Relaxed structures from a DFT study of HfBr4 adsorbed on Ru(0001), with a full layer of H in fcc hollows

They can include metastable forms and reference structures, such as a clean host or a free molecule. Learned potentials proposed many of the starting structures, and made any amorphous part.

A slab (Br4H16HfRu64), relaxed in r2SCAN+rVV10 with the first 32 atoms held:
85
Lattice="10.788 0 0 -5.394 9.3427 0 0 0 28" pbc="T T F"
Ru 0 1.557 5
Ru 2.697 1.557 5
Ru 5.394 1.557 5
Ru 8.091 1.557 5
Ru -1.349 3.893 5
Ru 1.349 3.893 5
Ru 4.045 3.893 5
Ru 6.743 3.893 5
Ru -2.697 6.229 5
Ru 0 6.229 5
Ru 2.697 6.229 5
Ru 5.394 6.229 5
Ru -4.045 8.564 5
Ru -1.349 8.564 5
Ru 1.349 8.564 5
Ru 4.045 8.564 5
Ru 1.349 0.779 7.126
Ru 4.045 0.779 7.126
Ru 6.743 0.779 7.126
Ru 9.44 0.779 7.126
Ru 0 3.114 7.126
Ru 2.697 3.114 7.126
Ru 5.394 3.114 7.126
Ru 8.091 3.114 7.126
Ru -1.349 5.45 7.126
Ru 1.349 5.45 7.126
Ru 4.045 5.45 7.126
Ru 6.743 5.45 7.126
Ru -2.697 7.786 7.126
Ru 0 7.786 7.126
Ru 2.697 7.786 7.126
Ru 5.394 7.786 7.126
Ru 0.008 1.554 9.227
Ru 2.702 1.555 9.239
Ru 5.395 1.552 9.242
Ru 8.098 1.552 9.228
Ru -1.339 3.89 9.229
Ru 1.357 3.882 9.243
Ru 6.742 3.892 9.207
Ru -2.691 6.23 9.241
Ru 0.006 6.226 9.223
Ru 2.7 6.226 9.234
Ru 5.396 6.23 9.243
Ru -4.04 8.562 9.231
Ru -1.351 8.567 9.216
Ru 1.353 8.561 9.224
Ru 4.058 8.563 9.236
Ru 4.045 3.889 9.25
Ru 4.077 0.764 11.326
Ru 6.753 0.771 11.332
Ru 9.418 0.777 11.326
Ru -0.012 3.134 11.327
Ru 5.416 3.116 11.326
Ru 8.086 3.118 11.324
Ru -1.336 5.445 11.331
Ru 6.747 5.437 11.326
Ru 1.348 5.453 11.33
Ru 4.053 5.457 11.338
Ru -2.674 7.767 11.327
Ru 0.003 7.783 11.327
Ru 2.703 7.785 11.331
Ru 1.349 0.773 11.447
Ru 2.713 3.125 11.398
Ru 5.393 7.763 11.355
H 4.188 2.272 12.325
H 9.405 2.353 12.345
H 2.705 4.801 12.341
H -3.946 6.93 12.336
H 2.647 0.032 12.419
H 0.023 0.132 12.388
H 1.192 2.215 12.395
H 6.761 2.331 12.369
H -2.686 4.663 12.365
H 0.017 4.66 12.386
H 5.379 4.678 12.381
H -1.335 6.999 12.375
H 1.342 7.013 12.362
H 3.977 6.96 12.361
H 0.019 9.331 12.375
H 2.715 9.335 12.384
Hf 1.368 0.746 14.266
Br 2.709 3.071 14.332
Br 5.499 7.846 14.562
Br -0.495 1.945 15.398
Br -2.063 9.111 15.448

A slab (Br4H16HfRu64), relaxed in r2SCAN+rVV10 with the first 32 atoms held:
85
Lattice="10.788 0 0 -5.394 9.3427 0 0 0 28" pbc="T T F"
Ru 0 1.557 5
Ru 2.697 1.557 5
Ru 5.394 1.557 5
Ru 8.091 1.557 5
Ru -1.349 3.893 5
Ru 1.349 3.893 5
Ru 4.045 3.893 5
Ru 6.743 3.893 5
Ru -2.697 6.229 5
Ru 0 6.229 5
Ru 2.697 6.229 5
Ru 5.394 6.229 5
Ru -4.045 8.564 5
Ru -1.349 8.564 5
Ru 1.349 8.564 5
Ru 4.045 8.564 5
Ru 1.349 0.779 7.126
Ru 4.045 0.779 7.126
Ru 6.743 0.779 7.126
Ru 9.44 0.779 7.126
Ru 0 3.114 7.126
Ru 2.697 3.114 7.126
Ru 5.394 3.114 7.126
Ru 8.091 3.114 7.126
Ru -1.349 5.45 7.126
Ru 1.349 5.45 7.126
Ru 4.045 5.45 7.126
Ru 6.743 5.45 7.126
Ru -2.697 7.786 7.126
Ru 0 7.786 7.126
Ru 2.697 7.786 7.126
Ru 5.394 7.786 7.126
Ru -0.019 1.541 9.22
Ru 2.723 1.543 9.216
Ru 5.392 1.557 9.226
Ru 8.099 1.555 9.234
Ru 1.353 3.918 9.219
Ru 6.74 3.89 9.235
Ru -2.697 6.232 9.236
Ru 0.006 6.223 9.234
Ru 2.699 6.226 9.232
Ru 5.394 6.229 9.228
Ru -1.349 8.566 9.226
Ru 1.351 8.563 9.221
Ru 4.049 8.564 9.231
Ru -1.351 3.895 9.252
Ru 4.048 3.887 9.26
Ru -4.039 8.566 9.26
H 1.358 2.331 10.405
Ru 6.772 0.791 11.318
Ru 9.409 0.757 11.336
Ru 5.42 3.122 11.34
Ru 8.089 3.115 11.339
Ru -1.349 5.451 11.34
Ru 1.352 5.488 11.335
Ru 4.056 5.459 11.342
Ru 6.74 5.452 11.332
Ru -2.689 7.759 11.341
Ru 0.004 7.755 11.319
Ru 2.714 7.776 11.33
Ru 5.391 7.773 11.342
Ru 1.335 0.746 11.391
Ru -0.022 3.128 11.391
Ru 2.719 3.142 11.392
Ru 4.069 0.765 11.452
H 0.034 9.328 12.346
H 4.091 2.258 12.415
H 6.772 2.327 12.389
H 9.383 2.327 12.362
H -2.686 4.665 12.376
H -0.021 4.728 12.363
H 2.722 4.731 12.368
H 5.391 4.668 12.379
H -4.044 7.011 12.378
H -1.327 6.986 12.389
H 1.365 7.003 12.372
H 4.052 7.004 12.389
H -2.61 9.34 12.415
H 2.705 9.331 12.374
H 5.357 9.291 12.369
Br 1.313 2.361 13.521
Hf 4.374 0.541 14.166
Br 0.963 8.701 15.046
Br 4.601 2.726 15.285
Br -2.838 8.637 15.274

A slab (Br4H16HfRu64), relaxed in rev-vdW-DF2 with the first 32 atoms held:
85
Lattice="10.8452 0 0 -5.4226 9.3922 0 0 0 28.1484" pbc="T T F"
Ru 0 1.565 5.027
Ru 2.711 1.565 5.027
Ru 5.423 1.565 5.027
Ru 8.134 1.565 5.027
Ru -1.356 3.914 5.027
Ru 1.356 3.914 5.027
Ru 4.066 3.914 5.027
Ru 6.779 3.914 5.027
Ru -2.711 6.262 5.027
Ru 0 6.262 5.027
Ru 2.711 6.262 5.027
Ru 5.423 6.262 5.027
Ru -4.066 8.609 5.027
Ru -1.356 8.609 5.027
Ru 1.356 8.609 5.027
Ru 4.066 8.609 5.027
Ru 1.356 0.783 7.164
Ru 4.066 0.783 7.164
Ru 6.779 0.783 7.164
Ru 9.49 0.783 7.164
Ru 0 3.131 7.164
Ru 2.711 3.131 7.164
Ru 5.423 3.131 7.164
Ru 8.134 3.131 7.164
Ru -1.356 5.479 7.164
Ru 1.356 5.479 7.164
Ru 4.066 5.479 7.164
Ru 6.779 5.479 7.164
Ru -2.711 7.827 7.164
Ru 0 7.827 7.164
Ru 2.711 7.827 7.164
Ru 5.423 7.827 7.164
Ru 0.005 1.562 9.281
Ru 2.716 1.563 9.281
Ru 5.428 1.563 9.28
Ru 8.139 1.563 9.28
Ru -1.351 3.911 9.28
Ru 1.361 3.911 9.281
Ru 4.072 3.911 9.28
Ru 6.783 3.911 9.28
Ru -2.707 6.259 9.28
Ru 0.005 6.259 9.28
Ru 2.717 6.259 9.28
Ru 5.428 6.258 9.28
Ru -4.062 8.607 9.28
Ru -1.35 8.606 9.28
Ru 1.361 8.607 9.282
Ru 4.072 8.606 9.28
Ru 1.363 0.78 11.395
Ru 4.074 0.779 11.396
Ru 6.785 0.779 11.397
Ru 9.496 0.779 11.396
Ru 0.008 3.126 11.395
Ru 2.717 3.126 11.395
Ru 5.431 3.126 11.395
Ru 8.14 3.127 11.395
Ru -1.349 5.476 11.395
Ru 1.363 5.475 11.396
Ru 4.074 5.476 11.395
Ru 6.785 5.475 11.397
Ru -2.704 7.822 11.395
Ru 0.007 7.823 11.396
Ru 2.719 7.823 11.397
Ru 5.429 7.822 11.395
H 1.365 2.342 12.442
H 4.081 2.337 12.435
H 6.788 2.344 12.443
H 9.493 2.336 12.435
H -2.7 4.69 12.442
H 0.012 4.699 12.436
H 2.718 4.699 12.435
H 5.43 4.69 12.442
H -4.058 7.042 12.442
H -1.347 7.038 12.443
H 1.365 7.038 12.442
H 4.077 7.038 12.443
H -2.694 9.386 12.436
H 0.008 9.388 12.442
H 2.722 9.388 12.442
H 5.423 9.386 12.435
Br 1.366 0.003 15.405
Br -0.648 3.49 15.404
Br 3.378 3.49 15.405
Hf 1.365 2.328 16.207
Br 1.365 2.328 18.661

A slab (Br4H16HfRu64), relaxed in vdW-DF2 with the first 32 atoms held:
85
Lattice="11.1785 0 0 -5.5893 9.6809 0 0 0 29.0136" pbc="T T F"
Ru 0 1.613 5.181
Ru 2.795 1.613 5.181
Ru 5.589 1.613 5.181
Ru 8.384 1.613 5.181
Ru -1.398 4.034 5.181
Ru 1.398 4.034 5.181
Ru 4.191 4.034 5.181
Ru 6.987 4.034 5.181
Ru -2.795 6.455 5.181
Ru 0 6.455 5.181
Ru 2.795 6.455 5.181
Ru 5.589 6.455 5.181
Ru -4.191 8.874 5.181
Ru -1.398 8.874 5.181
Ru 1.398 8.874 5.181
Ru 4.191 8.874 5.181
Ru 1.398 0.807 7.384
Ru 4.191 0.807 7.384
Ru 6.987 0.807 7.384
Ru 9.782 0.807 7.384
Ru 0 3.227 7.384
Ru 2.795 3.227 7.384
Ru 5.589 3.227 7.384
Ru 8.384 3.227 7.384
Ru -1.398 5.647 7.384
Ru 1.398 5.647 7.384
Ru 4.191 5.647 7.384
Ru 6.987 5.647 7.384
Ru -2.795 8.068 7.384
Ru 0 8.068 7.384
Ru 2.795 8.068 7.384
Ru 5.589 8.068 7.384
Ru 0.005 1.61 9.566
Ru 2.8 1.611 9.566
Ru 5.595 1.611 9.566
Ru 8.389 1.611 9.566
Ru -1.392 4.031 9.565
Ru 1.403 4.031 9.566
Ru 4.198 4.031 9.565
Ru 6.992 4.031 9.566
Ru -2.789 6.451 9.566
Ru 0.005 6.451 9.565
Ru 2.8 6.452 9.565
Ru 5.595 6.451 9.565
Ru -4.187 8.871 9.566
Ru -1.392 8.871 9.566
Ru 1.403 8.871 9.567
Ru 4.197 8.871 9.565
Ru 1.403 0.805 11.744
Ru 4.198 0.803 11.747
Ru 6.992 0.804 11.748
Ru 9.787 0.803 11.747
Ru 0.007 3.223 11.744
Ru 2.8 3.223 11.744
Ru 5.596 3.223 11.747
Ru 8.389 3.224 11.747
Ru -1.392 5.645 11.747
Ru 1.403 5.644 11.747
Ru 4.198 5.645 11.746
Ru 6.992 5.644 11.748
Ru -2.788 8.063 11.747
Ru 0.006 8.064 11.748
Ru 2.801 8.064 11.748
Ru 5.594 8.063 11.746
H 1.403 2.417 12.77
H 4.202 2.412 12.765
H 6.993 2.418 12.772
H 9.783 2.412 12.764
H -2.787 4.836 12.771
H 0.008 4.843 12.764
H 2.798 4.844 12.763
H 5.593 4.836 12.771
H -4.186 7.26 12.771
H -1.392 7.257 12.772
H 1.403 7.256 12.77
H 4.199 7.257 12.772
H -2.782 9.677 12.765
H 0.005 9.678 12.77
H 2.802 9.678 12.771
H 5.588 9.676 12.764
Br 1.385 0.076 15.895
Br -0.674 3.618 15.894
Br 3.423 3.629 15.896
Hf 1.378 2.441 16.72
Br 1.377 2.442 19.22
